Relaxed structures from a DFT study of Cu on Mo's site at the 1/2⟨111⟩ screw dislocation in Mo (Im-3m)

They can include metastable forms and reference structures, such as a clean host or a free molecule. Learned potentials proposed many of the starting structures, and made any amorphous part.

The defect in the dipole's cell (CuMo692), relaxed in PBEsol with the first 510 atoms held:
693
Lattice="26.8772 -24.396 1.3538 26.8772 24.396 -1.3538 0 0 8.1315" pbc="T T T"
Mo 27.551 21.079 -1.038
Mo 37.763 12.198 -0.619
Mo 14.741 12.197 -0.55
Mo 18.612 9.994 -0.378
Mo 33.944 9.976 -0.445
Mo 18.611 14.401 -0.379
Mo 33.944 14.419 -0.445
Mo 18.619 5.584 -0.28
Mo 22.465 7.778 -0.258
Mo 30.125 7.75 -0.296
Mo 26.304 9.98 -0.275
Mo 22.466 12.197 -0.3
Mo 30.128 12.197 -0.337
Mo 26.304 14.414 -0.275
Mo 22.464 16.616 -0.258
Mo 30.125 16.645 -0.294
Mo 30.104 3.303 -0.164
Mo 26.291 5.543 -0.197
Mo 26.291 18.851 -0.195
Mo 30.104 21.093 -0.162
Mo 18.591 1.157 -0.052
Mo 9.552 3.385 -0.087
Mo 22.445 3.35 -0.132
Mo 44.13 5.527 -0.096
Mo 26.25 1.105 -0.048
Mo 26.25 23.29 -0.046
Mo 40.315 3.336 0.076
Mo 9.573 7.785 0.066
Mo 33.864 -3.379 0.217
Mo 18.54 -3.298 0.217
Mo 37.721 -1.165 0.218
Mo 14.756 -1.093 0.219
Mo 40.31 7.77 0.152
Mo 46.767 -3.369 0.291
Mo 13.46 5.582 0.335
Mo 13.452 9.99 0.295
Mo 36.489 9.981 0.348
Mo 36.489 14.414 0.348
Mo 42.921 -1.168 0.367
Mo 4.481 -1.073 0.375
Mo 50.574 -1.123 0.409
Mo 36.49 5.544 0.408
Mo 14.707 -5.544 0.492
Mo 46.715 1.072 0.525
Mo 8.275 1.167 0.533
Mo 17.328 7.789 0.514
Mo 32.672 7.75 0.537
Mo 17.321 12.197 0.467
Mo 32.672 12.197 0.495
Mo 32.671 16.646 0.538
Mo 37.745 -9.991 0.606
Mo 37.737 -5.582 0.565
Mo 21.183 9.991 0.593
Mo 28.854 9.975 0.601
Mo 25.027 12.197 0.622
Mo 21.183 14.403 0.593
Mo 28.854 14.42 0.602
Mo 10.887 -7.77 0.749
Mo 36.44 1.092 0.681
Mo 13.476 1.164 0.683
Mo 32.656 3.297 0.683
Mo 17.332 3.379 0.684
Mo 28.844 5.531 0.683
Mo 21.181 5.573 0.682
Mo 25.023 7.767 0.661
Mo 25.022 16.627 0.661
Mo 21.18 18.821 0.681
Mo 28.843 18.864 0.685
Mo 41.624 -7.786 0.834
Mo 10.882 -3.336 0.824
Mo 28.804 1.088 0.845
Mo 24.998 3.333 0.777
Mo 42.866 3.307 0.773
Mo 8.274 5.585 0.841
Mo 24.997 21.062 0.779
Mo 24.946 -1.106 0.948
Mo 21.143 1.14 0.86
Mo 42.856 7.758 0.922
Mo 7.066 -5.528 0.996
Mo 41.644 -3.385 0.987
Mo 32.605 -1.158 0.952
Mo 17.288 -1.068 1.019
Mo 45.495 -5.585 1.072
Mo 39.037 1.108 1.125
Mo 12.16 3.405 1.129
Mo 39.036 5.555 1.128
Mo 12.16 7.783 1.13
Mo 39.037 9.986 1.128
Mo 49.321 -3.351 1.222
Mo 7.031 -1.067 1.238
Mo 17.254 -5.528 1.26
Mo 36.428 -3.385 1.264
Mo 45.468 -1.158 1.301
Mo 35.217 7.758 1.334
Mo 16.033 9.992 1.327
Mo 35.216 12.198 1.302
Mo 16.033 14.403 1.326
Mo 35.217 16.638 1.335
Mo 36.449 -7.785 1.418
Mo 13.438 -3.337 1.432
Mo 3.176 1.141 1.397
Mo 49.269 1.088 1.41
Mo 16.046 5.584 1.418
Mo 31.4 9.973 1.448
Mo 31.4 14.422 1.449
Mo 13.434 -12.198 1.52
Mo 13.433 -7.771 1.506
Mo 35.207 3.307 1.482
Mo 31.394 5.524 1.536
Mo 19.9 7.787 1.502
Mo 23.747 9.985 1.53
Mo 19.897 12.197 1.456
Mo 27.58 12.197 1.513
Mo 23.747 14.409 1.53
Mo 19.899 16.607 1.502
Mo 31.394 18.871 1.538
Mo 40.328 -9.991 1.648
Mo 41.633 1.091 1.572
Mo 10.846 1.166 1.581
Mo 45.417 3.297 1.571
Mo 6.988 3.379 1.576
Mo 19.891 3.368 1.649
Mo 23.737 5.558 1.61
Mo 27.576 7.757 1.552
Mo 27.576 16.637 1.553
Mo 23.736 18.836 1.611
Mo 40.336 -5.583 1.687
Mo 31.358 1.073 1.729
Mo 16.045 1.166 1.726
Mo 27.551 3.316 1.671
Mo 27.551 21.079 1.672
Mo 27.5 -23.273 1.845
Mo 9.613 -5.544 1.763
Mo 27.5 -1.123 1.845
Mo 23.697 1.122 1.766
Mo 41.583 5.543 1.848
Mo 44.204 -7.79 1.866
Mo 35.151 -1.167 1.885
Mo 19.838 -1.074 1.882
Mo 10.861 5.582 1.923
Mo 41.585 9.981 1.909
Mo 44.208 -3.379 2.035
Mo 5.78 -3.297 2.04
Mo 40.35 -1.167 2.029
Mo 9.564 -1.092 2.039
Mo 15.989 -3.308 2.129
Mo 37.763 7.77 2.105
Mo 37.763 12.198 2.091
Mo 35.15 -5.585 2.193
Mo 1.927 -1.089 2.201
Mo 48.02 -1.142 2.214
Mo 37.759 3.336 2.178
Mo 14.747 7.785 2.193
Mo 14.741 12.197 2.161
Mo 15.98 -7.759 2.277
Mo 51.823 1.105 2.303
Mo 5.729 1.157 2.31
Mo 14.768 3.384 2.347
Mo 18.612 9.994 2.332
Mo 33.944 9.976 2.265
Mo 18.611 14.401 2.332
Mo 33.944 14.419 2.266
Mo 44.165 1.067 2.373
Mo 33.943 5.527 2.351
Mo 18.619 5.584 2.431
Mo 30.125 7.75 2.415
Mo 26.304 9.98 2.436
Mo 22.466 12.197 2.411
Mo 30.128 12.197 2.373
Mo 26.304 14.414 2.436
Mo 30.125 16.645 2.417
Mo 39.037 -12.198 2.483
Mo 12.16 -9.986 2.483
Mo 39.036 -7.784 2.481
Mo 12.16 -5.555 2.483
Mo 39.037 -3.406 2.482
Mo 12.159 -1.109 2.486
Mo 30.104 3.303 2.546
Mo 26.291 5.543 2.514
Mo 22.465 7.778 2.452
Mo 22.464 16.616 2.452
Mo 26.291 18.851 2.515
Mo 30.104 21.093 2.549
Mo 33.908 1.067 2.592
Mo 9.552 3.385 2.624
Mo 22.445 3.35 2.579
Mo 44.13 5.527 2.615
Mo 26.25 1.105 2.663
Mo 18.591 1.157 2.659
Mo 26.25 23.29 2.665
Mo 42.922 -5.586 2.769
Mo 8.331 -3.307 2.838
Mo 22.392 -1.089 2.766
Mo 30.053 -1.141 2.751
Mo 40.315 3.336 2.786
Mo 9.573 7.785 2.777
Mo 33.864 -3.379 2.928
Mo 18.54 -3.298 2.928
Mo 37.721 -1.165 2.929
Mo 14.756 -1.093 2.93
Mo 40.31 7.77 2.862
Mo 46.767 -3.369 3.001
Mo 13.46 5.582 3.046
Mo 13.452 9.99 3.005
Mo 42.921 -1.168 3.078
Mo 4.481 -1.073 3.086
Mo 50.574 -1.123 3.12
Mo 36.49 5.544 3.118
Mo 36.489 9.981 3.058
Mo 36.489 14.414 3.059
Mo 14.707 -5.544 3.203
Mo 46.715 1.072 3.236
Mo 8.275 1.167 3.243
Mo 17.328 7.789 3.224
Mo 32.672 7.75 3.247
Mo 17.321 12.197 3.178
Mo 32.672 12.197 3.205
Mo 32.671 16.646 3.249
Mo 37.745 -14.406 3.317
Mo 14.708 -9.982 3.263
Mo 37.745 -9.991 3.316
Mo 37.737 -5.582 3.276
Mo 21.183 9.991 3.303
Mo 28.854 9.975 3.312
Mo 25.027 12.197 3.332
Mo 21.183 14.403 3.303
Mo 28.854 14.42 3.313
Mo 36.441 1.092 3.392
Mo 13.476 1.164 3.394
Mo 32.656 3.297 3.394
Mo 17.332 3.379 3.394
Mo 28.844 5.531 3.393
Mo 21.181 5.573 3.393
Mo 25.023 7.767 3.371
Mo 25.022 16.627 3.372
Mo 21.18 18.821 3.392
Mo 28.844 18.864 3.396
Mo 10.887 -7.77 3.459
Mo 41.624 -7.786 3.545
Mo 10.882 -3.336 3.535
Mo 24.998 3.333 3.488
Mo 42.866 3.307 3.483
Mo 24.997 21.062 3.489
Mo 21.143 1.14 3.571
Mo 28.804 1.088 3.556
Mo 8.274 5.585 3.552
Mo 42.856 7.758 3.633
Mo 7.066 -5.528 3.707
Mo 41.644 -3.385 3.697
Mo 32.605 -1.158 3.663
Mo 17.288 -1.068 3.73
Mo 24.946 -1.106 3.658
Mo 45.495 -5.585 3.782
Mo 39.037 1.108 3.835
Mo 12.16 3.405 3.839
Mo 39.036 5.555 3.839
Mo 12.16 7.783 3.84
Mo 39.037 9.986 3.839
Mo 49.321 -3.351 3.932
Mo 7.031 -1.067 3.949
Mo 17.254 -5.528 3.97
Mo 36.429 -3.385 3.975
Mo 45.468 -1.158 4.011
Mo 35.217 7.758 4.045
Mo 16.033 9.992 4.037
Mo 35.216 12.198 4.013
Mo 16.033 14.403 4.036
Mo 35.217 16.638 4.045
Mo 36.449 -7.785 4.129
Mo 13.438 -3.337 4.143
Mo 3.176 1.141 4.108
Mo 49.269 1.088 4.12
Mo 16.046 5.584 4.129
Mo 13.434 -12.198 4.23
Mo 13.433 -7.771 4.217
Mo 35.207 3.307 4.193
Mo 31.394 5.524 4.246
Mo 19.9 7.787 4.213
Mo 23.747 9.985 4.24
Mo 31.4 9.973 4.158
Mo 19.897 12.197 4.166
Mo 27.58 12.197 4.223
Mo 23.747 14.409 4.24
Mo 31.4 14.422 4.159
Mo 19.899 16.607 4.212
Mo 31.394 18.871 4.248
Mo 41.633 1.091 4.283
Mo 10.846 1.166 4.292
Mo 45.417 3.297 4.281
Mo 6.988 3.379 4.286
Mo 23.737 5.558 4.321
Mo 27.576 7.757 4.262
Mo 27.576 16.637 4.264
Mo 23.736 18.836 4.321
Mo 40.328 -9.991 4.359
Mo 40.336 -5.583 4.398
Mo 31.358 1.073 4.439
Mo 16.045 1.166 4.437
Mo 27.551 3.316 4.381
Mo 19.891 3.368 4.359
Mo 27.551 21.079 4.383
Mo 9.613 -5.544 4.473
Mo 23.697 1.122 4.476
Mo 27.5 -23.273 4.556
Mo 44.204 -7.79 4.576
Mo 35.151 -1.167 4.596
Mo 19.838 -1.074 4.593
Mo 27.5 -1.123 4.556
Mo 41.583 5.543 4.558
Mo 10.861 5.582 4.634
Mo 41.585 9.981 4.619
Mo 44.209 -3.379 4.746
Mo 40.351 -1.167 4.739
Mo 9.564 -1.092 4.749
Mo 5.78 -3.298 4.751
Mo 15.989 -3.308 4.839
Mo 37.763 7.77 4.815
Mo 37.763 12.198 4.802
Mo 35.15 -5.585 4.903
Mo 1.927 -1.089 4.911
Mo 48.02 -1.142 4.924
Mo 37.759 3.336 4.889
Mo 14.747 7.785 4.903
Mo 14.741 12.197 4.871
Mo 15.98 -7.759 4.987
Mo 51.823 1.105 5.013
Mo 5.729 1.157 5.021
Mo 18.612 9.994 5.043
Mo 33.944 9.976 4.976
Mo 18.611 14.401 5.042
Mo 33.944 14.419 4.976
Mo 44.165 1.067 5.083
Mo 14.768 3.384 5.058
Mo 33.943 5.527 5.062
Mo 18.619 5.584 5.141
Mo 30.125 7.75 5.125
Mo 26.304 9.98 5.146
Mo 22.466 12.197 5.121
Mo 30.128 12.197 5.084
Mo 26.304 14.414 5.146
Mo 30.125 16.645 5.127
Mo 39.037 -12.198 5.193
Mo 12.16 -9.986 5.193
Mo 39.036 -7.784 5.192
Mo 12.16 -5.555 5.193
Mo 39.037 -3.406 5.193
Mo 12.159 -1.109 5.196
Mo 26.291 5.543 5.224
Mo 22.465 7.778 5.163
Mo 22.464 16.616 5.163
Mo 26.291 18.851 5.226
Mo 33.908 1.067 5.302
Mo 30.104 3.303 5.257
Mo 9.552 3.385 5.334
Mo 22.445 3.35 5.289
Mo 44.13 5.527 5.325
Mo 30.104 21.093 5.259
Mo 26.25 1.105 5.373
Mo 18.591 1.157 5.369
Mo 26.25 23.29 5.375
Mo 42.922 -5.586 5.48
Mo 8.331 -3.307 5.549
Mo 22.392 -1.089 5.476
Mo 30.053 -1.141 5.462
Mo 40.315 3.336 5.497
Mo 9.573 7.785 5.487
Mo 33.864 -3.379 5.638
Mo 18.54 -3.298 5.638
Mo 37.721 -1.164 5.639
Mo 14.756 -1.093 5.64
Mo 40.31 7.77 5.573
Mo 46.767 -3.369 5.712
Mo 13.452 9.99 5.716
Mo 42.921 -1.168 5.788
Mo 4.481 -1.073 5.796
Mo 50.574 -1.123 5.83
Mo 36.49 5.544 5.829
Mo 13.46 5.582 5.756
Mo 36.489 9.981 5.769
Mo 36.489 14.414 5.769
Mo 14.707 -5.544 5.913
Mo 46.715 1.072 5.946
Mo 17.328 7.789 5.935
Mo 17.321 12.197 5.888
Mo 32.672 12.197 5.916
Mo 37.745 -14.406 6.027
Mo 14.708 -9.982 5.973
Mo 37.745 -9.991 6.027
Mo 37.737 -5.582 5.986
Mo 8.275 1.167 5.954
Mo 32.672 7.75 5.958
Mo 21.183 9.991 6.014
Mo 28.854 9.975 6.022
Mo 25.027 12.197 6.043
Mo 21.183 14.403 6.014
Mo 28.854 14.42 6.024
Mo 32.671 16.646 5.96
Mo 36.44 1.092 6.102
Mo 13.476 1.164 6.105
Mo 32.656 3.297 6.104
Mo 17.332 3.379 6.105
Mo 28.844 5.531 6.104
Mo 21.181 5.573 6.103
Mo 25.023 7.767 6.082
Mo 25.022 16.627 6.083
Mo 21.18 18.821 6.103
Mo 28.844 18.864 6.107
Mo 10.887 -7.77 6.17
Mo 10.882 -3.336 6.245
Mo 24.998 3.333 6.198
Mo 42.866 3.307 6.194
Mo 24.997 21.062 6.2
Mo 41.624 -7.786 6.255
Mo 21.143 1.14 6.281
Mo 28.804 1.088 6.266
Mo 8.274 5.585 6.262
Mo 42.856 7.758 6.343
Mo 7.066 -5.528 6.417
Mo 41.644 -3.385 6.408
Mo 32.605 -1.158 6.374
Mo 17.288 -1.068 6.44
Mo 24.946 -1.106 6.369
Mo 45.495 -5.585 6.493
Mo 39.037 1.108 6.546
Mo 39.036 5.555 6.55
Mo 39.037 9.986 6.549
Mo 49.321 -3.351 6.643
Mo 12.16 3.405 6.55
Mo 12.16 7.783 6.551
Mo 17.254 -5.528 6.681
Mo 36.428 -3.385 6.685
Mo 45.468 -1.158 6.722
Mo 7.031 -1.067 6.659
Mo 16.033 9.992 6.748
Mo 35.216 12.198 6.724
Mo 16.033 14.403 6.747
Mo 36.449 -7.785 6.839
Mo 3.176 1.141 6.819
Mo 49.269 1.088 6.83
Mo 16.046 5.584 6.839
Mo 35.217 7.758 6.756
Mo 35.217 16.638 6.756
Mo 13.434 -12.198 6.941
Mo 13.433 -7.771 6.927
Mo 13.438 -3.337 6.854
Mo 35.207 3.307 6.903
Mo 19.9 7.787 6.924
Mo 31.4 9.973 6.869
Mo 19.897 12.197 6.877
Mo 27.58 12.197 6.934
Mo 31.4 14.422 6.87
Mo 19.899 16.607 6.923
Mo 41.633 1.091 6.994
Mo 10.846 1.166 7.003
Mo 45.417 3.297 6.992
Mo 6.988 3.379 6.997
Mo 31.394 5.524 6.957
Mo 23.737 5.558 7.032
Mo 27.576 7.757 6.973
Mo 23.747 9.985 6.951
Mo 23.747 14.409 6.951
Mo 27.576 16.637 6.974
Mo 23.736 18.836 7.032
Mo 31.394 18.871 6.959
Mo 40.328 -9.991 7.069
Mo 40.336 -5.583 7.108
Mo 31.358 1.073 7.149
Mo 16.045 1.166 7.148
Mo 27.551 3.316 7.092
Mo 19.891 3.368 7.07
Mo 9.613 -5.544 7.184
Mo 23.697 1.122 7.187
Mo 27.5 -23.273 7.266
Mo 44.204 -7.79 7.287
Mo 35.152 -1.167 7.306
Mo 19.838 -1.074 7.304
Mo 27.5 -1.123 7.266
Mo 41.583 5.543 7.269
Mo 10.861 5.582 7.345
Mo 41.585 9.981 7.329
Mo 40.351 -1.167 7.449
Mo 44.209 -3.379 7.457
Mo 5.78 -3.297 7.462
Mo 15.989 -3.308 7.55
Mo 9.564 -1.092 7.46
Mo 37.763 7.77 7.526
Mo 35.15 -5.585 7.614
Mo 1.927 -1.089 7.622
Mo 48.02 -1.142 7.634
Mo 37.759 3.336 7.599
Mo 14.747 7.785 7.614
Mo 15.98 -7.759 7.698
Mo 51.823 1.105 7.724
Mo 5.729 1.157 7.732
Mo 44.165 1.067 7.793
Mo 14.768 3.384 7.769
Mo 33.943 5.527 7.772
Mo 39.037 -12.198 7.903
Mo 12.16 -9.986 7.904
Mo 39.036 -7.784 7.902
Mo 12.16 -5.555 7.904
Mo 39.037 -3.406 7.904
Mo 12.159 -1.109 7.907
Mo 33.908 1.067 8.012
Mo 42.922 -5.586 8.191
Mo 22.392 -1.089 8.187
Mo 30.053 -1.141 8.172
Mo 8.33 -3.307 8.26
Mo 37.745 -14.406 8.737
Mo 14.708 -9.982 8.684
Mo 4.43 3.368 0.609
Mo 46.681 5.526 0.72
Mo 28.752 -3.351 1.032
Mo 24.905 -18.848 1.095
Mo 24.905 -5.548 1.097
Mo 21.093 -3.306 1.065
Mo 32.578 -18.811 1.181
Mo 21.075 -16.644 1.194
Mo 28.732 -16.617 1.157
Mo 24.915 -14.377 1.198
Mo 21.07 -12.198 1.236
Mo 28.683 -12.198 1.226
Mo 24.915 -10.019 1.199
Mo 21.075 -7.753 1.196
Mo 28.731 -7.779 1.157
Mo 32.577 -5.584 1.18
Mo 17.254 -14.42 1.344
Mo 32.581 -14.4 1.278
Mo 17.253 -9.977 1.345
Mo 32.581 -9.996 1.278
Mo 36.454 -12.198 1.451
Mo 23.646 -21.078 1.939
Mo 23.646 -3.319 1.941
Mo 27.459 -18.832 2
Mo 27.459 -5.565 2.001
Mo 31.306 -3.368 1.962
Mo 23.623 -16.635 2.055
Mo 31.292 -16.604 2.109
Mo 27.456 -14.424 2.073
Mo 23.604 -12.198 2.093
Mo 27.455 -9.972 2.074
Mo 23.623 -7.761 2.056
Mo 31.292 -7.791 2.109
Mo 19.804 -5.527 2.076
Mo 19.802 -14.42 2.162
Mo 31.296 -12.198 2.153
Mo 19.803 -9.976 2.163
Mo 35.162 -14.403 2.286
Mo 15.981 -12.199 2.309
Mo 35.162 -9.993 2.285
Mo 47.969 3.302 2.419
Mo 26.199 -21.061 2.832
Mo 26.198 -3.336 2.834
Mo 22.355 -18.862 2.928
Mo 30.014 -18.819 2.927
Mo 26.174 -16.623 2.948
Mo 26.173 -7.772 2.949
Mo 30.014 -5.577 2.927
Mo 22.354 -5.535 2.93
Mo 22.347 -14.419 3.009
Mo 30.009 -14.402 3.018
Cu 26.185 -12.198 2.993
Mo 22.347 -9.978 3.009
Mo 30.009 -9.994 3.018
Mo 18.527 -16.646 3.072
Mo 33.868 -16.606 3.098
Mo 18.529 -12.198 3.113
Mo 33.872 -12.198 3.144
Mo 18.527 -7.752 3.074
Mo 33.867 -7.791 3.097
Mo 4.429 3.37 3.319
Mo 46.681 5.525 3.43
Mo 28.752 -21.044 3.742
Mo 28.751 -3.352 3.742
Mo 24.906 -18.846 3.806
Mo 24.906 -5.55 3.808
Mo 21.092 -3.304 3.775
Mo 32.577 -18.81 3.892
Mo 21.075 -16.642 3.904
Mo 28.73 -16.613 3.871
Mo 24.885 -14.427 3.889
Mo 28.747 -12.198 3.918
Mo 24.885 -9.969 3.89
Mo 21.076 -7.754 3.906
Mo 28.73 -7.783 3.871
Mo 32.576 -5.586 3.89
Mo 32.58 -14.4 3.989
Mo 21.075 -12.198 3.95
Mo 32.58 -9.996 3.988
Mo 17.255 -14.419 4.054
Mo 17.255 -9.978 4.055
Mo 36.456 -12.198 4.161
Mo 23.645 -21.079 4.649
Mo 27.46 -18.832 4.711
Mo 27.459 -5.564 4.711
Mo 31.305 -3.37 4.672
Mo 23.645 -3.318 4.651
Mo 23.621 -16.638 4.769
Mo 31.293 -16.606 4.819
Mo 27.425 -14.37 4.765
Mo 23.661 -12.198 4.784
Mo 27.425 -10.026 4.766
Mo 23.621 -7.759 4.771
Mo 31.293 -7.79 4.819
Mo 19.803 -5.526 4.786
Mo 19.8 -14.421 4.872
Mo 31.3 -12.198 4.867
Mo 19.801 -9.976 4.873
Mo 35.163 -14.403 4.996
Mo 15.983 -12.198 5.018
Mo 35.163 -9.994 4.995
Mo 47.971 3.305 5.129
Mo 26.199 -21.06 5.543
Mo 26.198 -3.337 5.544
Mo 22.353 -18.864 5.639
Mo 30.015 -18.819 5.639
Mo 30.014 -5.576 5.638
Mo 22.353 -5.532 5.641
Mo 26.175 -16.624 5.66
Mo 22.345 -14.418 5.72
Mo 30.009 -14.404 5.73
Mo 26.17 -12.198 5.719
Mo 22.345 -9.979 5.721
Mo 30.009 -9.992 5.73
Mo 26.175 -7.772 5.661
Mo 18.528 -16.646 5.783
Mo 33.867 -16.605 5.809
Mo 18.528 -12.198 5.825
Mo 18.528 -7.752 5.785
Mo 33.866 -7.792 5.808
Mo 33.874 -12.198 5.857
Mo 4.429 3.371 6.03
Mo 46.679 5.525 6.141
Mo 28.752 -21.045 6.452
Mo 24.904 -18.848 6.515
Mo 24.904 -5.548 6.517
Mo 28.751 -3.351 6.452
Mo 21.093 -3.306 6.486
Mo 32.579 -18.811 6.601
Mo 21.076 -16.644 6.614
Mo 28.723 -16.602 6.574
Mo 24.894 -14.413 6.595
Mo 28.729 -12.198 6.622
Mo 24.893 -9.983 6.596
Mo 21.076 -7.752 6.616
Mo 28.723 -7.795 6.574
Mo 32.578 -5.585 6.599
Mo 32.582 -14.399 6.698
Mo 21.086 -12.198 6.653
Mo 32.581 -9.998 6.698
Mo 17.253 -14.421 6.764
Mo 17.253 -9.976 6.765
Mo 36.454 -12.198 6.871
Mo 23.646 -21.08 7.361
Mo 27.461 -18.832 7.422
Mo 27.461 -5.564 7.423
Mo 31.305 -3.371 7.383
Mo 23.646 -3.317 7.363
Mo 23.629 -16.623 7.484
Mo 31.293 -16.607 7.531
Mo 27.448 -14.409 7.501
Mo 23.619 -12.198 7.519
Mo 27.448 -9.987 7.501
Mo 23.629 -7.773 7.486
Mo 31.292 -7.789 7.531
Mo 19.802 -5.526 7.498
Mo 19.8 -14.42 7.584
Mo 31.282 -12.198 7.581
Mo 19.8 -9.977 7.585
Mo 35.163 -14.404 7.707
Mo 15.984 -12.198 7.729
Mo 35.163 -9.992 7.706
Mo 47.97 3.304 7.841
Mo 26.199 -21.06 8.252
Mo 22.354 -18.863 8.348
Mo 30.016 -18.821 8.347
Mo 30.015 -5.575 8.346
Mo 26.199 -3.336 8.254
Mo 26.172 -16.625 8.368
Mo 22.347 -14.42 8.428
Mo 30.01 -14.401 8.438
Mo 26.169 -12.198 8.393
Mo 22.347 -9.976 8.429
Mo 30.01 -9.995 8.438
Mo 26.172 -7.771 8.369
Mo 22.354 -5.534 8.35
Mo 18.527 -16.645 8.493
Mo 33.867 -16.605 8.519
Mo 18.526 -12.198 8.534
Mo 18.527 -7.752 8.495
Mo 33.866 -7.791 8.517
Mo 33.873 -12.198 8.565
Mo 28.753 -21.045 9.163
